FrLi2P (Pmmn)

FrLi2P was built from FrNa2P (Pmmn; itself a constructed crystal) by replacing Na by Li.

Method
VASP relaxed the cell in PBEsol, with PBE PAW potentials (Li_sv, P, Fr_sv), a 520 eV cutoff, Gaussian smearing of 0.02 eV. A copy was also relaxed with the hybrid HSE06 (VASP), the machine-learned potential PET-MAD-S 1.6 and r2SCAN (VASP).

Computing times, on virtual CPUs of a shared Intel Xeon server
Method | k-points | One run
PBEsol (VASP) | 5×4×4 | 89 s on 1 CPU
r2SCAN (VASP) | 5×4×4 | 5.1 min on 1 CPU
mBEEF (VASP) | 5×4×4 | 3.9 min on 1 CPU
r2SCANh (VASP) | 3×2×2 | 6.4 min on 1 CPU
HSE06 (VASP) | 4×3×3 | 1.7 min on 16 CPUs
PET-MAD-S 1.6 | n/a | under 1 s on 1 CPU
One run is the wall time to compute the 8-atom cell from scratch, at fixed geometry with those k-points, plus any analysis of its bands, orbitals and charges, which differs between methods. Semilocal runs correct the energies, forces and stresses of HSE06 (VASP) for a coarse k-mesh, and a single run's time leaves them out.

The formation energy's elemental references include orthorhombic P. The HSE06 k-mesh is coarse, which can put its gap about 0.1 eV off.

Structure
The crystal is orthorhombic (Pmmn). Its primitive cell in extended XYZ format, in Å:
8
Lattice="4.3522 0 0 0 6.8381 0 0 0 6.6652" pbc="T T T"
Li 0 5.569 3.852
Li 2.176 4.689 2.814
Li 0 1.27 3.852
Li 2.176 2.15 2.814
P 0 3.419 2.524
P 2.176 0 4.142
Fr 0 0 0.622
Fr 2.176 3.419 6.043

Properties
Property | PBEsol | HSE06 | PET-MAD-S 1.6 | r2SCAN
Band gap (eV) | 0.56 | 1.15 | n/a | 0.88
Formation energy (eV/atom) | −0.511 | −0.553 | −0.625 | −0.632
Volume per atom (Å³) | 24.80 | 25.69 | 25.68 | 25.76
Bulk modulus (GPa) | 22 | n/a | 23 | n/a
Harmonic-mean electron mass (m_e) | 0.182 | n/a | n/a | 0.220
Shear modulus (GPa) | 13 | n/a | 11 | n/a
Debye temperature from elasticity (K) | 191 | n/a | 182 | n/a

In PBEsol the gap is direct; the valence edge is mainly P p; the conduction edge is mainly Fr s and P s. The hybrid r2SCANh in the program VASP disagrees on the band gap, giving 1.50 eV.

Stability
At 0 K, PBEsol finds no imaginary vibration at the zone centre.